Relaxed structures from a DFT study of gaseous Rh(SiH3)(CO)3; name: tricarbonyl(silyl)rhodium

They can include metastable forms and fragments. An ion may have rearranged or come apart. Learned potentials proposed many of the starting structures.

The neutral form of Rh(SiH3)(CO)3 (3 C, 3 H, 3 O, 1 Rh and 1 Si atoms, singlet), relaxed in ωB97X-D3(BJ):
11
pbc="F F F"
Rh 0.067 -0.466 0.525
Si -0.181 1.148 -1.247
H -1.466 0.92 -1.967
H 0.906 1.036 -2.259
H -0.189 2.566 -0.799
C 0.31 -1.63 -0.982
O 0.452 -2.294 -1.889
C -0.203 1.077 1.629
O -0.362 1.998 2.269
C 0.272 -1.793 1.949
O 0.395 -2.562 2.771

The cation of Rh(SiH3)(CO)3 (3 C, 3 H, 3 O, 1 Rh and 1 Si atoms, charge +1, doublet), relaxed in ωB97X-D3(BJ):
11
pbc="F F F"
Rh 0.719 -0.695 0.378
Si -1.391 0.239 -0.136
H -1.442 0.378 -1.604
H -2.382 -0.724 0.387
H -1.443 1.547 0.545
C 1.859 0.789 -0.412
O 2.378 1.664 -0.884
C 0.47 0.145 2.165
O 0.345 0.645 3.16
C 0.497 -1.719 -1.314
O 0.389 -2.269 -2.285

The anion of Rh(SiH3)(CO)3 (3 C, 3 H, 3 O, 1 Rh and 1 Si atoms, charge -1, doublet), relaxed in ωB97X-D3(BJ):
11
pbc="F F F"
Rh 0.373 0.903 0.316
Si -0.474 -1.139 -0.398
H -1.223 -1.928 0.639
H -1.453 -1.072 -1.537
H 0.546 -2.125 -0.894
C -0.453 1.808 -1.15
O -0.995 2.243 -2.071
C 2.165 0.263 0.149
O 3.198 -0.23 0.009
C -0.544 0.743 1.985
O -1.138 0.534 2.951
